Relaxed point defects in HfS2Se2Ga2 (R3m)

Each is one defect in a periodic cell, named by the atoms that it adds and removes. Nearby atoms may have rearranged, and its site needn't be the most stable one. Unless it was free, the lattice is the bulk crystal's, which may come from another functional.

One Ga vacancy (Ga13Hf7S14Se14, charge -1), loosely relaxed in r2SCAN+rVV10:
48
Lattice="-9.2364 3.1996 0 -1.8473 9.5988 0 -1.8473 -1.0665 -13.9098" pbc="T T T"
Hf -7.374 2.125 -13.908
Hf -3.68 2.12 -13.888
Hf -9.22 5.326 -13.908
Hf -11.071 8.522 -13.905
Hf -7.383 8.517 -13.895
S -3.686 -0.028 -12.492
S -9.222 3.193 -12.505
S -5.54 3.192 -12.496
S -11.069 6.39 -12.499
S -7.375 6.376 -12.491
S -3.693 6.391 -12.511
S -9.233 9.586 -12.502
Se -1.899 1.042 -9.379
Se -5.589 1.153 -9.375
Se -3.799 4.336 -9.401
Se -11.163 10.775 -9.428
Se -9.222 7.479 -9.236
Se -7.492 4.604 -8.689
Se -5.832 7.38 -8.737
Ga -1.91 3.238 -8.281
Ga -9.329 9.639 -8.268
Ga -9.355 3.184 -8.065
Ga -5.543 3.223 -8.096
Ga -3.664 6.424 -8.136
Ga -5.601 9.704 -8.104
Ga -7.213 6.283 -6.672
Ga -1.873 3.122 -5.855
Ga -9.224 9.668 -5.843
Ga -9.242 3.122 -5.655
Ga -5.442 3.139 -5.676
Ga -3.557 6.358 -5.707
Ga -5.507 9.635 -5.687
Se -8.976 7.329 -5.154
Se -5.6 7.354 -4.854
Se -7.339 4.399 -4.82
Se -1.805 1.073 -4.473
Se -3.583 4.236 -4.492
Se -7.388 10.625 -4.481
Se -10.996 10.611 -4.428
S -3.675 2.12 -1.386
S -9.224 5.332 -1.399
S -5.531 5.327 -1.413
S -1.827 5.311 -1.395
S -7.375 8.524 -1.406
S -3.689 8.524 -1.401
S -9.222 11.733 -1.4
Hf -3.69 6.386 -0.001
Hf -11.072 12.793 0.001

One Hf vacancy (Ga14Hf6S14Se14, charge -1, atomic moments summing to 0.6 μB), loosely relaxed in r2SCAN+rVV10:
48
Lattice="-9.2364 3.1996 0 -1.8473 9.5988 0 -1.8473 -1.0665 -13.9098" pbc="T T T"
Hf -7.45 2.147 -13.898
Hf -9.274 5.241 -13.906
S -3.769 0.041 -12.527
S -9.166 3.213 -12.524
S -5.511 3.176 -12.544
S -3.688 6.245 -12.477
S -11.077 6.359 -12.51
S -7.378 6.395 -12.524
S -9.219 9.57 -12.507
Se -5.55 1.084 -9.348
Se -1.857 1.086 -9.342
Se -7.395 4.287 -9.336
Se -3.7 4.284 -9.346
Se -9.244 7.483 -9.338
Se -5.549 7.487 -9.339
Se -11.09 10.685 -9.34
Ga -9.248 3.212 -8.16
Ga -5.552 3.208 -8.162
Ga -1.861 3.21 -8.159
Ga -7.4 6.412 -8.154
Ga -3.706 6.409 -8.163
Ga -9.248 9.61 -8.157
Ga -5.558 9.613 -8.158
Ga -9.246 3.209 -5.712
Ga -5.553 3.201 -5.716
Ga -1.859 3.209 -5.712
Ga -7.402 6.406 -5.717
Ga -3.703 6.407 -5.718
Ga -9.247 9.606 -5.708
Ga -5.554 9.604 -5.71
Se -1.855 1.081 -4.533
Se -7.393 4.279 -4.536
Se -3.707 4.281 -4.537
Se -9.244 7.475 -4.528
Se -5.551 7.473 -4.537
Se -11.093 10.68 -4.531
Se -7.399 10.677 -4.524
S -3.691 2.124 -1.457
S -9.225 5.443 -1.474
S -5.533 5.3 -1.434
S -1.84 5.335 -1.45
S -7.403 8.515 -1.412
S -3.738 8.482 -1.428
S -9.153 11.659 -1.425
Hf -5.463 9.549 -0.063
Hf -1.815 3.116 -0.045
Hf -3.639 6.454 -0.047
Hf -9.253 9.647 -0.002

One Se vacancy (Ga14Hf7S14Se13, charge +2), relaxed in r2SCAN+rVV10:
48
Lattice="-9.2364 3.1996 0 -1.8473 9.5988 0 -1.8473 -1.0665 -13.9098" pbc="T T T"
S -3.669 -0.024 -12.54
S -9.207 3.181 -12.536
S -5.511 3.185 -12.535
S -11.054 6.38 -12.537
S -7.353 6.385 -12.539
S -3.669 6.384 -12.542
S -9.205 9.582 -12.536
Se -5.56 1.063 -9.403
Se -1.917 1.061 -9.407
Se -7.406 4.28 -9.403
Se -3.757 4.338 -9.416
Se -9.216 7.48 -9.416
Se -11.159 10.675 -9.411
Ga -9.296 3.194 -8.173
Ga -5.573 3.228 -8.165
Ga -1.885 3.226 -8.211
Ga -9.25 9.603 -8.173
Ga -3.743 0.353 -8.016
Ga -7.697 6.227 -8.037
Ga -3.413 6.239 -8.01
Ga -1.882 3.215 -5.753
Ga -9.262 3.208 -5.734
Ga -5.565 3.209 -5.726
Ga -9.259 9.615 -5.731
Ga -7.397 6.415 -5.613
Ga -3.708 6.405 -5.592
Ga -5.562 9.597 -5.598
Se -9.278 7.488 -4.555
Se -1.843 1.102 -4.545
Se -3.713 4.249 -4.525
Se -7.409 4.264 -4.538
Se -5.553 7.475 -4.48
Se -11.076 10.699 -4.523
Se -7.423 10.687 -4.529
S -5.51 5.319 -1.451
S -7.358 8.518 -1.45
S -3.661 8.521 -1.453
S -3.661 2.123 -1.45
S -9.201 5.326 -1.445
S -1.81 5.32 -1.448
S -9.2 11.721 -1.445
Hf -9.204 3.188 -0.043
Hf -5.507 3.187 -0.038
Hf -1.816 3.183 -0.037
Hf -7.354 6.387 -0.036
Hf -3.663 6.383 -0.045
Hf -9.205 9.584 -0.036
Hf -5.512 9.585 -0.045

One interstitial Ga atom (Ga15Hf7S14Se14, charge +3), relaxed in r2SCAN+rVV10:
50
Lattice="-9.2364 3.1996 0 -1.8473 9.5988 0 -1.8473 -1.0665 -13.9098" pbc="T T T"
Hf -9.228 5.318 -13.591
S -3.645 0.012 -12.553
S -5.579 3.215 -12.573
S -9.238 9.538 -12.571
S -9.222 3.107 -12.463
S -11.15 6.423 -12.466
S -7.318 6.424 -12.456
S -3.685 6.378 -12.543
Se -7.392 4.211 -9.403
Se -9.304 7.509 -9.401
Se -5.481 7.512 -9.413
Se -5.549 1.079 -9.293
Se -1.857 1.09 -9.306
Se -3.698 4.273 -9.291
Se -11.089 10.672 -9.295
Ga -7.392 6.411 -8.439
Ga -9.241 3.214 -8.16
Ga -5.551 9.587 -8.15
Ga -5.564 3.219 -8.144
Ga -1.839 3.207 -8.133
Ga -3.719 6.408 -8.146
Ga -9.243 9.587 -8.147
Ga -7.385 6.414 -6.055
Ga -1.879 3.128 -5.685
Ga -9.327 3.167 -5.715
Ga -5.471 3.211 -5.702
Ga -3.622 6.347 -5.708
Ga -9.225 9.684 -5.703
Ga -5.582 9.66 -5.707
Se -7.402 4.391 -4.645
Se -9.131 7.426 -4.623
Se -5.618 7.417 -4.632
Se -1.865 1.035 -4.462
Se -3.662 4.266 -4.465
Se -11.076 10.674 -4.474
Se -7.393 10.709 -4.475
Ga -7.376 6.396 -2.927
S -1.844 5.324 -1.457
S -9.227 11.725 -1.459
S -3.681 2.117 -1.439
S -9.142 5.38 -1.399
S -5.638 5.381 -1.409
S -7.36 8.413 -1.409
S -3.681 8.533 -1.449
Hf -5.541 3.117 -0.032
Hf -1.89 3.231 -0.023
Hf -3.665 6.425 -0.035
Hf -9.258 9.581 -0.047
Hf -5.459 9.615 -0.006
Hf -11.052 12.758 -0.025

One interstitial Hf atom (Ga14Hf8S14Se14, charge +2), relaxed in r2SCAN+rVV10:
50
Lattice="-9.2364 3.1996 0 -1.8473 9.5988 0 -1.8473 -1.0665 -13.9098" pbc="T T T"
Hf -7.409 2.029 -13.894
Hf -3.77 2.172 -13.889
Hf -9.238 5.326 -13.692
S -3.647 -0.001 -12.523
S -5.565 3.211 -12.535
S -11.118 6.412 -12.503
S -3.651 6.39 -12.507
S -9.216 9.536 -12.55
S -9.184 3.135 -12.447
S -7.307 6.391 -12.447
Se -7.396 4.224 -9.379
Se -9.293 7.499 -9.384
Se -5.502 7.499 -9.378
Se -5.552 1.073 -9.349
Se -1.86 1.082 -9.337
Se -3.698 4.267 -9.34
Se -11.095 10.67 -9.322
Ga -7.402 6.406 -8.373
Ga -9.255 3.206 -8.17
Ga -5.546 3.198 -8.173
Ga -1.857 3.199 -8.16
Ga -3.708 6.388 -8.164
Ga -9.24 9.603 -8.171
Ga -5.559 9.607 -8.169
Ga -7.393 6.404 -5.968
Ga -1.91 3.129 -5.72
Ga -9.343 3.158 -5.734
Ga -5.453 3.19 -5.732
Ga -3.615 6.324 -5.733
Ga -9.218 9.713 -5.737
Ga -5.591 9.683 -5.727
Se -7.406 4.313 -4.626
Se -9.21 7.471 -4.606
Se -5.568 7.452 -4.623
Se -1.869 1.05 -4.474
Se -3.678 4.261 -4.462
Se -11.082 10.666 -4.489
Se -7.397 10.705 -4.465
Hf -7.408 6.408 -2.805
S -1.847 5.33 -1.453
S -5.572 5.363 -1.452
S -3.69 2.154 -1.422
S -9.175 5.303 -1.444
S -7.32 8.502 -1.445
S -3.678 8.522 -1.449
S -9.231 11.726 -1.447
Hf -9.197 3.184 -0.008
Hf -3.644 6.461 -0.013
Hf -9.277 9.588 -0.025
Hf -5.445 9.607 -0.009

One interstitial Hf atom (Ga14Hf8S14Se14, charge +4), relaxed in r2SCAN+rVV10:
50
Lattice="-9.2364 3.1996 0 -1.8473 9.5988 0 -1.8473 -1.0665 -13.9098" pbc="T T T"
Hf -7.391 2.019 -13.892
Hf -3.761 2.194 -13.893
Hf -7.275 8.566 -13.894
Hf -9.225 5.326 -13.53
S -5.588 3.229 -12.552
S -3.629 0.027 -12.537
S -3.683 6.388 -12.521
S -9.231 9.525 -12.547
S -9.222 3.112 -12.443
S -11.146 6.426 -12.446
S -7.307 6.43 -12.448
Se -5.549 1.075 -9.361
Se -7.393 4.211 -9.381
Se -9.296 7.507 -9.386
Se -5.491 7.505 -9.385
Se -1.86 1.081 -9.332
Se -3.699 4.269 -9.347
Se -11.094 10.671 -9.333
Ga -7.398 6.405 -8.429
Ga -9.256 3.2 -8.18
Ga -5.539 3.195 -8.181
Ga -1.858 3.202 -8.17
Ga -3.701 6.387 -8.178
Ga -9.236 9.613 -8.182
Ga -5.566 9.609 -8.181
Ga -7.407 6.403 -6.022
Ga -9.37 3.14 -5.747
Ga -1.92 3.113 -5.726
Ga -5.423 3.178 -5.739
Ga -3.577 6.3 -5.746
Ga -9.212 9.737 -5.746
Ga -5.607 9.703 -5.739
Se -7.403 4.312 -4.629
Se -5.568 7.441 -4.632
Se -9.203 7.465 -4.602
Se -1.877 1.035 -4.471
Se -11.078 10.664 -4.479
Se -3.668 4.258 -4.448
Se -7.4 10.708 -4.45
Hf -7.371 6.394 -2.976
S -3.679 2.128 -1.411
S -1.844 5.335 -1.437
S -9.13 5.397 -1.405
S -5.641 5.38 -1.401
S -7.357 8.41 -1.399
S -3.667 8.545 -1.433
S -9.221 11.717 -1.431
Hf -3.65 6.437 -0.019
Hf -9.269 9.591 -0.015
Hf -11.042 12.754 -0.002

One interstitial Hf atom (Ga14Hf8S14Se14, charge +3, atomic moments summing to 0.6 μB), relaxed in r2SCAN+rVV10:
50
Lattice="-9.2364 3.1996 0 -1.8473 9.5988 0 -1.8473 -1.0665 -13.9098" pbc="T T T"
Hf -7.402 2.019 -13.892
Hf -3.772 2.181 -13.885
Hf -7.275 8.554 -13.906
Hf -9.228 5.322 -13.623
S -3.634 0.013 -12.527
S -5.577 3.217 -12.542
S -11.127 6.419 -12.484
S -7.308 6.406 -12.453
S -3.664 6.387 -12.514
S -9.213 9.527 -12.548
S -9.204 3.124 -12.449
Se -5.551 1.074 -9.356
Se -7.397 4.219 -9.379
Se -9.295 7.503 -9.384
Se -5.498 7.501 -9.381
Se -1.863 1.084 -9.332
Se -3.701 4.268 -9.346
Se -11.095 10.672 -9.327
Ga -7.401 6.405 -8.397
Ga -9.258 3.204 -8.174
Ga -5.544 3.197 -8.178
Ga -1.861 3.203 -8.163
Ga -3.705 6.387 -8.172
Ga -9.239 9.609 -8.176
Ga -5.565 9.607 -8.175
Ga -7.402 6.407 -5.994
Ga -1.913 3.122 -5.721
Ga -9.351 3.155 -5.739
Ga -5.439 3.187 -5.736
Ga -3.607 6.317 -5.739
Ga -9.219 9.721 -5.74
Ga -5.599 9.692 -5.732
Se -7.401 4.318 -4.627
Se -5.574 7.447 -4.626
Se -9.206 7.467 -4.599
Se -1.872 1.043 -4.472
Se -3.673 4.262 -4.458
Se -11.084 10.667 -4.487
Se -7.401 10.708 -4.461
Hf -7.391 6.401 -2.874
S -3.685 2.139 -1.415
S -9.156 5.34 -1.431
S -1.837 5.331 -1.44
S -5.598 5.367 -1.431
S -7.333 8.464 -1.427
S -3.671 8.527 -1.444
S -9.227 11.727 -1.441
Hf -3.644 6.447 -0.016
Hf -9.269 9.597 -0.019
Hf -11.047 12.766 -0.006

One interstitial Se atom (Ga14Hf7S14Se15, charge +2), loosely relaxed in r2SCAN+rVV10:
50
Lattice="-9.2364 3.1996 0 -1.8473 9.5988 0 -1.8473 -1.0665 -13.9098" pbc="T T T"
Hf -3.661 2.135 -13.898
Hf -11.029 8.551 -13.908
S -3.67 0.003 -12.489
S -9.217 3.213 -12.546
S -5.509 3.204 -12.535
S -11.047 6.384 -12.524
S -7.349 6.408 -12.485
S -3.665 6.399 -12.491
S -9.202 9.627 -12.52
Ga -7.607 6.197 -10.167
Se -7.419 3.844 -9.801
Se -9.497 7.549 -9.673
Se -5.528 1.025 -9.387
Se -1.93 0.978 -9.342
Se -3.736 4.246 -9.33
Se -11.108 10.612 -9.325
Se -5.758 7.337 -8.885
Ga -1.831 3.144 -8.208
Ga -9.217 3.203 -8.231
Ga -5.613 3.213 -8.183
Ga -9.184 9.525 -8.196
Ga -3.585 6.296 -8.061
Ga -5.633 9.737 -7.985
Se -6.876 5.971 -7.239
Ga -1.757 3.249 -5.772
Ga -9.156 3.286 -5.789
Ga -9.159 9.608 -5.751
Ga -5.532 3.213 -5.738
Ga -3.666 6.441 -5.649
Ga -5.499 9.663 -5.561
Ga -7.251 6.577 -4.982
Se -1.732 1.153 -4.562
Se -3.647 4.267 -4.585
Se -10.984 10.749 -4.616
Se -7.385 10.708 -4.481
Se -7.336 4.233 -4.414
Se -9.298 7.59 -4.394
Se -5.276 7.628 -4.232
S -3.648 2.161 -1.441
S -9.225 5.326 -1.435
S -1.788 5.334 -1.422
S -5.5 5.376 -1.409
S -7.328 8.548 -1.389
S -3.678 8.534 -1.372
S -9.217 11.732 -1.411
Hf -7.426 6.373 -0.07
Hf -5.526 3.227 -0.04
Hf -3.576 6.367 -0.045
Hf -5.504 9.71 -0.034
Hf -11.062 12.783 -0.001

One interstitial Se atom (Ga14Hf7S14Se15, charge +4), loosely relaxed in r2SCAN+rVV10:
50
Lattice="-9.2364 3.1996 0 -1.8473 9.5988 0 -1.8473 -1.0665 -13.9098" pbc="T T T"
Hf -3.648 2.154 -13.889
Hf -5.54 5.293 -13.879
Hf -7.378 8.544 -13.874
Hf -11.084 8.578 -13.894
S -3.672 -0.002 -12.487
S -9.203 3.217 -12.451
S -5.509 3.186 -12.464
S -11.058 6.434 -12.503
S -7.39 6.407 -12.5
S -3.694 6.406 -12.491
S -9.21 9.608 -12.491
Ga -9.154 3.256 -10.107
Se -1.901 1.362 -9.754
Se -5.683 7.377 -9.807
Se -10.89 10.5 -9.757
Se -7.169 4.413 -9.529
Se -5.566 1.076 -9.3
Se -9.234 7.501 -9.296
Se -3.612 4.301 -9.14
Ga -5.387 9.518 -8.919
Ga -3.69 6.645 -8.753
Ga -5.571 3.214 -8.167
Ga -7.36 6.454 -8.186
Ga -10.971 6.352 -8.058
Ga -9.278 9.623 -8.101
Se -3.82 8.444 -6.85
Ga -5.61 3.162 -5.799
Ga -1.842 3.101 -5.652
Ga -7.408 6.425 -5.73
Ga -9.358 9.554 -5.676
Ga -9.453 3.053 -5.129
Ga -3.778 6.55 -5.013
Ga -5.49 9.412 -4.98
Se -7.454 4.235 -4.643
Se -3.753 4.218 -4.618
Se -7.461 10.657 -4.583
Se -9.263 7.434 -4.515
Se -1.902 1.178 -4.091
Se -10.966 10.546 -4.082
Se -5.805 7.27 -4.012
S -3.648 2.14 -1.404
S -9.184 5.33 -1.366
S -5.543 5.307 -1.361
S -1.834 5.337 -1.386
S -3.691 8.523 -1.392
S -7.378 8.582 -1.4
S -9.205 11.787 -1.368
Hf -5.434 3.167 -0.013
Hf -7.375 6.498 -0.025
Hf -1.887 9.572 -0.016

One interstitial Se atom (Ga14Hf7S14Se15, charge -2), loosely relaxed in r2SCAN+rVV10:
50
Lattice="-9.2364 3.1996 0 -1.8473 9.5988 0 -1.8473 -1.0665 -13.9098" pbc="T T T"
Hf -5.547 5.469 -13.716
Hf -7.268 8.474 -13.727
Hf -3.799 8.456 -13.719
S -11.083 6.39 -12.948
S -3.663 0.509 -12.689
S -5.527 3.178 -12.692
S -7.812 6.141 -12.675
S -3.262 6.114 -12.663
S -9.228 9.593 -12.676
S -9.234 3.187 -12.649
Se -5.53 7.483 -11.966
Se -5.542 1.068 -9.315
Se -1.862 1.065 -9.311
Se -7.403 4.285 -9.306
Se -3.702 4.271 -9.321
Se -9.24 7.472 -9.307
Se -11.102 10.665 -9.309
Se -5.546 7.467 -8.911
Ga -9.249 3.195 -8.118
Ga -5.555 3.201 -8.127
Ga -1.859 3.194 -8.121
Ga -9.248 9.604 -8.118
Ga -3.608 6.332 -8.016
Ga -7.496 6.352 -8.012
Ga -5.556 9.705 -8.016
Ga -9.237 3.208 -5.687
Ga -5.55 3.201 -5.696
Ga -1.857 3.19 -5.682
Ga -9.247 9.608 -5.684
Ga -7.435 6.38 -5.618
Ga -3.642 6.365 -5.617
Ga -5.556 9.649 -5.62
Se -1.828 1.074 -4.478
Se -3.702 4.231 -4.475
Se -7.382 4.253 -4.48
Se -9.265 7.492 -4.478
Se -5.529 7.468 -4.541
Se -11.061 10.703 -4.476
Se -7.421 10.691 -4.479
S -7.18 8.53 -1.651
S -3.757 2.043 -1.575
S -9.32 5.146 -1.649
S -5.436 5.328 -1.555
S -1.934 5.517 -1.645
S -9.282 11.829 -1.551
S -3.689 8.521 -1.433
Hf -1.887 3.282 -0.488
Hf -7.461 6.364 -0.458
Hf -9.148 9.579 -0.447
Hf -5.551 3.219 -0.163

One interstitial Se atom (Ga14Hf7S14Se15, charge -1, atomic moments summing to 0.7 μB), relaxed in r2SCAN+rVV10:
50
Lattice="-9.2364 3.1996 0 -1.8473 9.5988 0 -1.8473 -1.0665 -13.9098" pbc="T T T"
Hf -5.527 5.448 -13.768
Hf -7.243 8.486 -13.784
Hf -3.724 8.471 -13.82
S -11.09 6.389 -12.885
S -3.721 0.438 -12.654
S -5.524 3.182 -12.679
S -9.231 9.565 -12.689
S -9.222 3.19 -12.636
S -3.298 6.06 -12.637
S -7.725 6.221 -12.633
Se -5.212 7.479 -11.956
Se -5.568 1.081 -9.315
Se -1.886 1.074 -9.319
Se -7.433 4.29 -9.312
Se -3.728 4.277 -9.328
Se -9.269 7.472 -9.317
Se -11.12 10.668 -9.316
Se -5.608 7.482 -8.913
Ga -9.276 3.2 -8.127
Ga -5.582 3.215 -8.133
Ga -1.885 3.202 -8.128
Ga -9.265 9.599 -8.126
Ga -7.541 6.348 -8.011
Ga -3.648 6.349 -8.046
Ga -5.579 9.723 -8.023
Ga -9.246 3.211 -5.696
Ga -5.574 3.205 -5.705
Ga -1.872 3.196 -5.69
Ga -9.265 9.611 -5.694
Ga -7.455 6.384 -5.618
Ga -3.668 6.368 -5.646
Ga -5.564 9.653 -5.627
Se -5.543 7.47 -4.551
Se -1.835 1.079 -4.488
Se -3.724 4.239 -4.494
Se -7.397 4.257 -4.479
Se -9.283 7.498 -4.484
Se -11.088 10.699 -4.495
Se -7.434 10.692 -4.492
S -3.737 2.047 -1.558
S -9.294 5.18 -1.615
S -1.917 5.484 -1.624
S -7.188 8.51 -1.629
S -5.446 5.341 -1.527
S -3.678 8.513 -1.454
S -9.263 11.804 -1.543
Hf -1.863 3.292 -0.435
Hf -7.438 6.337 -0.358
Hf -9.084 9.554 -0.433
Hf -5.514 3.212 -0.163

One interstitial S atom (Ga14Hf7S15Se14, charge +2), relaxed in r2SCAN+rVV10:
50
Lattice="-9.2364 3.1996 0 -1.8473 9.5988 0 -1.8473 -1.0665 -13.9098" pbc="T T T"
Hf -7.394 2.059 -13.902
Hf -11.099 8.478 -13.897
S -3.707 -0.051 -12.532
S -9.254 3.133 -12.509
S -5.551 3.135 -12.501
S -11.111 6.337 -12.504
S -7.426 6.328 -12.544
S -3.715 6.345 -12.514
S -9.241 9.526 -12.495
Se -5.751 7.396 -9.94
Se -1.712 1.186 -9.492
Se -10.926 10.82 -9.5
Se -7.33 4.341 -9.381
Se -9.219 7.502 -9.356
Se -3.651 4.331 -9.317
Se -5.512 1.111 -9.245
Ga -3.761 6.661 -8.883
Ga -5.387 9.451 -8.803
Ga -9.181 3.287 -8.173
Ga -11.041 6.441 -8.155
Ga -7.307 6.475 -8.193
Ga -9.269 9.597 -8.161
Ga -5.535 3.301 -8.15
S -4.361 8.174 -6.956
Ga -5.537 3.3 -5.763
Ga -9.266 9.594 -5.752
Ga -1.797 3.237 -5.747
Ga -9.177 3.283 -5.737
Ga -7.299 6.47 -5.696
Ga -3.755 6.662 -5.063
Ga -5.384 9.44 -5.108
Se -7.353 10.703 -4.674
Se -3.651 4.333 -4.608
Se -7.327 4.331 -4.52
Se -9.212 7.504 -4.548
Se -1.708 1.178 -4.42
Se -10.925 10.814 -4.415
Se -5.727 7.383 -3.957
S -3.711 2.078 -1.429
S -9.251 5.281 -1.425
S -5.558 5.251 -1.395
S -1.859 5.29 -1.42
S -7.422 8.485 -1.396
S -3.699 8.474 -1.418
S -9.234 11.669 -1.41
Hf -1.865 3.153 -0.022
Hf -7.42 6.333 -0.002
Hf -3.714 6.326 -0.01
Hf -5.557 9.542 -0.018
Hf -1.846 9.551 -0.028

One interstitial S atom (Ga14Hf7S15Se14, charge -2), loosely relaxed in r2SCAN+rVV10:
50
Lattice="-9.2364 3.1996 0 -1.8473 9.5988 0 -1.8473 -1.0665 -13.9098" pbc="T T T"
Hf -5.563 5.494 -13.657
Hf -7.27 8.477 -13.667
Hf -3.829 8.461 -13.663
S -11.094 6.405 -12.86
S -3.68 0.508 -12.608
S -9.253 3.193 -12.589
S -5.545 3.197 -12.621
S -3.288 6.139 -12.592
S -7.816 6.163 -12.589
S -9.233 9.605 -12.607
S -5.545 7.494 -12.107
Se -5.533 1.06 -9.298
Se -1.846 1.058 -9.295
Se -7.391 4.266 -9.296
Se -3.691 4.253 -9.309
Se -9.232 7.461 -9.294
Se -11.086 10.657 -9.294
Se -5.533 7.452 -9.032
Ga -9.236 3.185 -8.103
Ga -5.543 3.191 -8.111
Ga -1.849 3.185 -8.105
Ga -9.235 9.591 -8.105
Ga -3.627 6.336 -8.037
Ga -7.453 6.354 -8.037
Ga -5.543 9.655 -8.036
Ga -9.227 3.193 -5.672
Ga -5.534 3.188 -5.678
Ga -1.844 3.182 -5.667
Ga -9.235 9.596 -5.672
Ga -7.408 6.377 -5.632
Ga -3.649 6.364 -5.629
Ga -5.541 9.62 -5.63
Se -1.824 1.061 -4.472
Se -3.688 4.236 -4.469
Se -7.371 4.251 -4.477
Se -9.242 7.475 -4.473
Se -5.521 7.457 -4.514
Se -11.06 10.681 -4.471
Se -7.399 10.671 -4.472
S -9.334 5.171 -1.58
S -1.938 5.525 -1.571
S -7.2 8.534 -1.574
S -3.763 2.062 -1.505
S -5.455 5.342 -1.486
S -9.289 11.833 -1.486
S -3.702 8.533 -1.407
Hf -1.896 3.298 -0.4
Hf -7.472 6.365 -0.368
Hf -9.155 9.59 -0.366
Hf -5.561 3.227 -0.098

One interstitial S atom (Ga14Hf7S15Se14, charge -1, atomic moments summing to 0.7 μB), loosely relaxed in r2SCAN+rVV10:
50
Lattice="-9.2364 3.1996 0 -1.8473 9.5988 0 -1.8473 -1.0665 -13.9098" pbc="T T T"
Hf -3.759 8.463 -13.752
Hf -5.539 5.455 -13.72
Hf -7.239 8.479 -13.73
S -11.112 6.41 -12.82
S -3.718 0.417 -12.599
S -9.239 3.196 -12.586
S -5.539 3.188 -12.621
S -3.311 6.109 -12.572
S -7.739 6.24 -12.577
S -9.241 9.57 -12.645
S -5.258 7.401 -12.092
Se -5.555 1.077 -9.292
Se -1.869 1.073 -9.294
Se -7.413 4.282 -9.291
Se -3.712 4.268 -9.301
Se -9.253 7.471 -9.292
Se -11.106 10.669 -9.29
Se -5.58 7.479 -9.02
Ga -9.259 3.2 -8.103
Ga -5.567 3.207 -8.107
Ga -1.867 3.198 -8.103
Ga -9.254 9.599 -8.104
Ga -7.486 6.363 -8.023
Ga -3.66 6.358 -8.047
Ga -5.564 9.682 -8.028
Ga -9.239 3.203 -5.673
Ga -5.556 3.202 -5.677
Ga -1.861 3.192 -5.668
Ga -9.251 9.604 -5.673
Ga -7.43 6.383 -5.621
Ga -3.669 6.375 -5.639
Ga -5.552 9.631 -5.624
Se -1.834 1.073 -4.472
Se -3.708 4.249 -4.476
Se -7.389 4.258 -4.468
Se -9.264 7.486 -4.47
Se -5.537 7.464 -4.517
Se -11.079 10.687 -4.478
Se -7.414 10.683 -4.477
S -9.315 5.195 -1.556
S -1.927 5.49 -1.561
S -7.204 8.509 -1.576
S -3.749 2.055 -1.503
S -5.471 5.351 -1.472
S -9.279 11.809 -1.489
S -3.69 8.518 -1.429
Hf -1.885 3.298 -0.366
Hf -9.085 9.555 -0.383
Hf -7.461 6.328 -0.294
Hf -5.529 3.216 -0.115

Ga in place of one Hf atom (Ga15Hf6S14Se14, charge -1), loosely relaxed in r2SCAN+rVV10:
49
Lattice="-9.2364 3.1996 0 -1.8473 9.5988 0 -1.8473 -1.0665 -13.9098" pbc="T T T"
Hf -3.678 2.088 -13.907
Hf -5.502 5.356 -13.893
Hf -7.362 8.505 -13.897
S -3.637 -0.051 -12.532
S -9.263 3.172 -12.538
S -5.552 3.179 -12.518
S -11.086 6.391 -12.512
S -7.405 6.367 -12.507
S -3.687 6.409 -12.509
S -9.231 9.584 -12.524
Se -5.55 1.076 -9.354
Se -1.854 1.074 -9.356
Se -3.7 4.273 -9.355
Se -5.548 7.476 -9.353
Se -11.09 10.676 -9.355
Se -7.398 4.274 -9.349
Se -9.243 7.474 -9.349
Ga -9.248 3.201 -8.163
Ga -5.55 3.202 -8.165
Ga -1.857 3.198 -8.165
Ga -7.396 6.402 -8.164
Ga -3.703 6.401 -8.17
Ga -9.248 9.603 -8.164
Ga -5.552 9.603 -8.166
Ga -9.239 3.198 -5.732
Ga -5.545 3.2 -5.734
Ga -1.847 3.199 -5.734
Ga -7.39 6.399 -5.734
Ga -3.694 6.402 -5.738
Ga -9.24 9.601 -5.734
Ga -5.545 9.603 -5.735
Se -3.692 4.274 -4.552
Se -5.537 7.474 -4.552
Se -1.845 1.074 -4.546
Se -7.386 4.274 -4.547
Se -9.233 7.472 -4.548
Se -11.082 10.671 -4.545
Se -7.388 10.673 -4.546
S -3.702 2.121 -1.405
S -9.244 5.292 -1.409
S -5.526 5.343 -1.42
S -1.843 5.31 -1.411
S -7.379 8.525 -1.401
S -3.663 8.539 -1.378
S -9.286 11.753 -1.39
Hf -5.569 3.211 -0.031
Hf -7.426 6.351 -0.028
Hf -9.256 9.624 -0.014
Ga -11.082 12.795 0

Ga in place of one Se atom (Ga15Hf7S14Se13, charge +1), relaxed in r2SCAN+rVV10:
49
Lattice="-9.2364 3.1996 0 -1.8473 9.5988 0 -1.8473 -1.0665 -13.9098" pbc="T T T"
Hf -7.472 2.054 -13.905
Hf -3.784 2.088 -13.905
Hf -11.142 8.445 -13.898
S -7.469 6.322 -12.58
S -3.789 -0.129 -12.535
S -9.344 3.11 -12.52
S -5.628 3.138 -12.518
S -11.17 6.307 -12.493
S -3.837 6.337 -12.523
S -9.302 9.5 -12.517
Ga -5.808 7.357 -10.759
Se -5.393 0.929 -9.286
Se -1.914 1.062 -9.274
Se -7.203 4.35 -9.284
Se -3.664 4.502 -9.298
Se -9.057 7.469 -9.297
Se -11.139 10.727 -9.312
Ga -5.368 3.147 -8.165
Ga -9.171 3.302 -8.18
Ga -11.045 6.481 -8.159
Ga -9.226 9.632 -8.161
Ga -7.105 6.514 -8.027
Ga -3.891 6.681 -8.043
Ga -5.424 9.263 -8.026
Ga -9.156 3.255 -5.751
Ga -5.423 3.192 -5.736
Ga -1.772 3.259 -5.729
Ga -9.185 9.652 -5.734
Ga -7.227 6.476 -5.574
Ga -3.664 6.471 -5.621
Ga -5.471 9.568 -5.602
Se -1.751 1.131 -4.55
Se -7.278 4.28 -4.567
Se -3.612 4.3 -4.522
Se -9.16 7.524 -4.545
Se -11 10.741 -4.531
Se -7.338 10.689 -4.517
Se -5.448 7.501 -4.307
S -3.771 8.457 -1.461
S -3.769 2.086 -1.425
S -5.648 5.231 -1.43
S -1.903 5.248 -1.422
S -9.331 5.269 -1.43
S -7.511 8.448 -1.425
S -9.302 11.63 -1.411
Hf -3.787 6.301 -0.103
Hf -5.646 9.537 -0.112
Hf -1.913 9.517 -0.079
Hf -7.508 6.287 -0.023
